Relaxed structures from a DFT study of MeCp adsorbed on Ru(0001)

They can include metastable forms and reference structures, such as a clean host or a free molecule. Learned potentials proposed many of the starting structures, and made any amorphous part.

A slab (C6H7Ru64), relaxed in rev-vdW-DF2 with the first 32 atoms held:
77
Lattice="10.8425 0 0 -5.4212 9.3898 0 0 0 22.5" pbc="T T F"
Ru 0 1.565 6
Ru 2.711 1.565 6
Ru 5.421 1.565 6
Ru 8.132 1.565 6
Ru -1.355 3.912 6
Ru 1.355 3.912 6
Ru 4.066 3.912 6
Ru 6.777 3.912 6
Ru -2.711 6.26 6
Ru 0 6.26 6
Ru 2.711 6.26 6
Ru 5.421 6.26 6
Ru -4.066 8.607 6
Ru -1.355 8.607 6
Ru 1.355 8.607 6
Ru 4.066 8.607 6
Ru 1.355 0.783 8.138
Ru 4.066 0.783 8.138
Ru 6.777 0.783 8.138
Ru 9.487 0.783 8.138
Ru 0 3.13 8.138
Ru 2.711 3.13 8.138
Ru 5.421 3.13 8.138
Ru 8.132 3.13 8.138
Ru -1.355 5.477 8.138
Ru 1.355 5.477 8.138
Ru 4.066 5.477 8.138
Ru 6.777 5.477 8.138
Ru -2.711 7.825 8.138
Ru 0 7.825 8.138
Ru 2.711 7.825 8.138
Ru 5.421 7.825 8.138
Ru 1.36 8.6 10.249
Ru 0.01 1.562 10.28
Ru 2.715 1.562 10.28
Ru 5.429 1.559 10.266
Ru 8.142 1.561 10.266
Ru -1.351 3.912 10.278
Ru 1.362 3.907 10.279
Ru 4.076 3.91 10.28
Ru 6.784 3.908 10.261
Ru -2.7 6.257 10.262
Ru 0.004 6.261 10.268
Ru 2.718 6.261 10.269
Ru 5.426 6.257 10.264
Ru -4.059 8.6 10.277
Ru -1.355 8.603 10.256
Ru 4.079 8.607 10.257
Ru 1.359 0.773 12.336
Ru 4.031 0.783 12.328
Ru 6.782 0.804 12.343
Ru 9.533 0.792 12.334
Ru -0.001 3.126 12.334
Ru 2.721 3.126 12.333
Ru 5.414 3.153 12.326
Ru 8.146 3.158 12.326
Ru 1.355 5.442 12.318
Ru -1.364 5.465 12.33
Ru 4.082 5.465 12.327
Ru 6.778 5.475 12.334
Ru -2.733 7.81 12.327
Ru 5.451 7.809 12.326
Ru 0.002 7.818 12.405
Ru 2.716 7.808 12.383
C 2.508 9.126 14.438
C 6.726 0.572 14.477
C 0.667 7.667 14.528
C 2.146 7.73 14.506
C 0.175 9.018 14.475
H 8.906 0.117 14.758
H -0.819 9.31 14.826
H 0.119 6.846 14.99
H 2.772 6.978 14.988
H 5.78 2.433 15.064
H 7.559 2.475 15.095
C 6.681 1.839 15.295
H 6.667 1.603 16.375

A slab (C6H7Ru64), relaxed in rev-vdW-DF2 with the first 32 atoms held:
77
Lattice="10.8425 0 0 -5.4212 9.3898 0 0 0 22.5" pbc="T T F"
Ru 0 1.565 6
Ru 2.711 1.565 6
Ru 5.421 1.565 6
Ru 8.132 1.565 6
Ru -1.355 3.912 6
Ru 1.355 3.912 6
Ru 4.066 3.912 6
Ru 6.777 3.912 6
Ru -2.711 6.26 6
Ru 0 6.26 6
Ru 2.711 6.26 6
Ru 5.421 6.26 6
Ru -4.066 8.607 6
Ru -1.355 8.607 6
Ru 1.355 8.607 6
Ru 4.066 8.607 6
Ru 1.355 0.783 8.138
Ru 4.066 0.783 8.138
Ru 6.777 0.783 8.138
Ru 9.487 0.783 8.138
Ru 0 3.13 8.138
Ru 2.711 3.13 8.138
Ru 5.421 3.13 8.138
Ru 8.132 3.13 8.138
Ru -1.355 5.477 8.138
Ru 1.355 5.477 8.138
Ru 4.066 5.477 8.138
Ru 6.777 5.477 8.138
Ru -2.711 7.825 8.138
Ru 0 7.825 8.138
Ru 2.711 7.825 8.138
Ru 5.421 7.825 8.138
Ru 4.069 8.601 10.245
Ru 0.008 1.56 10.264
Ru 2.716 1.562 10.273
Ru 5.428 1.559 10.273
Ru 8.135 1.564 10.268
Ru -1.347 3.91 10.273
Ru 1.361 3.908 10.272
Ru 4.067 3.911 10.275
Ru 6.79 3.913 10.276
Ru -2.704 6.259 10.273
Ru 0.006 6.258 10.264
Ru 2.718 6.26 10.27
Ru 5.428 6.252 10.261
Ru -4.058 8.605 10.256
Ru -1.348 8.607 10.266
Ru 1.363 8.603 10.268
Ru 4.1 0.796 12.322
Ru 6.747 0.788 12.323
Ru 5.428 3.133 12.329
Ru 0.009 3.157 12.324
Ru 2.733 3.151 12.328
Ru 8.117 3.152 12.325
Ru -1.35 5.479 12.331
Ru 1.357 5.487 12.332
Ru 4.06 5.461 12.327
Ru 6.787 5.46 12.326
Ru -2.676 7.804 12.329
Ru 0.011 7.826 12.328
Ru 2.686 7.806 12.328
Ru 5.424 7.825 12.348
Ru 1.369 0.797 12.421
Ru 9.478 0.802 12.39
C 10.044 1.13 14.506
C 0.68 1.175 14.545
C 5.448 8.299 14.462
C 4.241 9.133 14.463
C -4.246 9.221 14.552
H -2.517 7.883 14.683
H 3.269 8.763 14.799
H 9.423 1.913 14.941
H 1.231 2.014 14.975
H 5.466 7.347 15.003
H 3.233 0.188 15.145
C -2.95 8.786 15.172
H -3.126 8.493 16.224

A slab (C6H7Ru64), relaxed in rev-vdW-DF2 with the first 32 atoms held:
77
Lattice="10.8425 0 0 -5.4212 9.3898 0 0 0 22.5" pbc="T T F"
Ru 0 1.565 6
Ru 2.711 1.565 6
Ru 5.421 1.565 6
Ru 8.132 1.565 6
Ru -1.355 3.912 6
Ru 1.355 3.912 6
Ru 4.066 3.912 6
Ru 6.777 3.912 6
Ru -2.711 6.26 6
Ru 0 6.26 6
Ru 2.711 6.26 6
Ru 5.421 6.26 6
Ru -4.066 8.607 6
Ru -1.355 8.607 6
Ru 1.355 8.607 6
Ru 4.066 8.607 6
Ru 1.355 0.783 8.138
Ru 4.066 0.783 8.138
Ru 6.777 0.783 8.138
Ru 9.487 0.783 8.138
Ru 0 3.13 8.138
Ru 2.711 3.13 8.138
Ru 5.421 3.13 8.138
Ru 8.132 3.13 8.138
Ru -1.355 5.477 8.138
Ru 1.355 5.477 8.138
Ru 4.066 5.477 8.138
Ru 6.777 5.477 8.138
Ru -2.711 7.825 8.138
Ru 0 7.825 8.138
Ru 2.711 7.825 8.138
Ru 5.421 7.825 8.138
Ru -1.358 3.906 10.241
Ru 0.007 1.557 10.263
Ru 2.72 1.565 10.272
Ru 5.428 1.561 10.265
Ru 8.139 1.563 10.266
Ru 1.361 3.909 10.254
Ru 4.07 3.91 10.271
Ru 6.786 3.908 10.268
Ru -2.705 6.259 10.27
Ru 0.009 6.257 10.266
Ru 2.717 6.256 10.273
Ru 5.43 6.252 10.274
Ru -4.051 8.608 10.277
Ru -1.345 8.604 10.274
Ru 1.364 8.603 10.269
Ru 4.07 8.605 10.274
Ru 1.37 0.761 12.326
Ru 4.07 0.787 12.333
Ru 6.783 0.794 12.329
Ru 9.482 0.757 12.323
Ru 0.01 3.12 12.346
Ru 2.742 3.122 12.326
Ru 5.429 3.13 12.332
Ru 8.104 3.109 12.332
Ru 4.101 5.481 12.326
Ru 6.755 5.479 12.326
Ru -2.717 7.843 12.328
Ru 2.737 7.844 12.324
Ru 5.431 7.827 12.329
Ru 0.006 7.858 12.323
Ru -1.348 5.486 12.375
Ru 1.377 5.492 12.434
C -1.016 4.134 14.438
C 0.275 3.464 14.461
C 1.294 4.529 14.522
C -0.817 5.567 14.494
C 0.645 5.809 14.574
H -1.945 3.644 14.746
H 2.296 4.357 14.921
H 0.415 2.5 14.954
H -1.528 6.231 14.99
H 0.719 7.944 14.985
H 2.277 7.105 15.181
C 1.19 7.001 15.314
H 0.982 6.888 16.395

A slab (C6H7Ru64), relaxed in rev-vdW-DF2 with the first 32 atoms held:
77
Lattice="10.8425 0 0 -5.4212 9.3898 0 0 0 22.5" pbc="T T F"
Ru 0 1.565 6
Ru 2.711 1.565 6
Ru 5.421 1.565 6
Ru 8.132 1.565 6
Ru -1.355 3.912 6
Ru 1.355 3.912 6
Ru 4.066 3.912 6
Ru 6.777 3.912 6
Ru -2.711 6.26 6
Ru 0 6.26 6
Ru 2.711 6.26 6
Ru 5.421 6.26 6
Ru -4.066 8.607 6
Ru -1.355 8.607 6
Ru 1.355 8.607 6
Ru 4.066 8.607 6
Ru 1.355 0.783 8.138
Ru 4.066 0.783 8.138
Ru 6.777 0.783 8.138
Ru 9.487 0.783 8.138
Ru 0 3.13 8.138
Ru 2.711 3.13 8.138
Ru 5.421 3.13 8.138
Ru 8.132 3.13 8.138
Ru -1.355 5.477 8.138
Ru 1.355 5.477 8.138
Ru 4.066 5.477 8.138
Ru 6.777 5.477 8.138
Ru -2.711 7.825 8.138
Ru 0 7.825 8.138
Ru 2.711 7.825 8.138
Ru 5.421 7.825 8.138
Ru -2.699 6.253 10.243
Ru -4.059 8.609 10.249
Ru 0.007 1.559 10.268
Ru 2.713 1.561 10.271
Ru 5.423 1.564 10.276
Ru 8.14 1.562 10.273
Ru -1.351 3.91 10.267
Ru 1.362 3.908 10.266
Ru 4.072 3.91 10.272
Ru 6.782 3.906 10.27
Ru 0.003 6.253 10.27
Ru 2.719 6.255 10.274
Ru 5.426 6.256 10.267
Ru -1.347 8.606 10.261
Ru 1.361 8.596 10.277
Ru 4.069 8.604 10.271
Ru 1.355 0.815 12.33
Ru 4.077 0.799 12.325
Ru 6.777 0.779 12.329
Ru 9.468 0.802 12.324
Ru -0.003 3.13 12.331
Ru 2.706 3.125 12.332
Ru 5.414 3.105 12.327
Ru 8.142 3.097 12.325
Ru -1.325 5.455 12.33
Ru 1.347 5.474 12.332
Ru 4.045 5.459 12.327
Ru -2.703 7.828 12.345
Ru 0.022 7.819 12.325
Ru 2.688 7.826 12.326
Ru 6.774 5.461 12.392
Ru 5.407 7.828 12.406
C 6.271 5.856 14.507
C -3.18 6.222 14.453
C 5.487 7.112 14.516
C -3.039 7.688 14.473
C -4.423 8.205 14.471
H -2.375 5.565 14.799
H -4.658 9.208 14.841
H 5.912 4.935 14.968
H 4.495 7.183 14.964
H 3.504 0.028 15.148
H -0.995 7.898 15.167
C -1.99 8.337 15.346
H -2.24 8.2 16.415
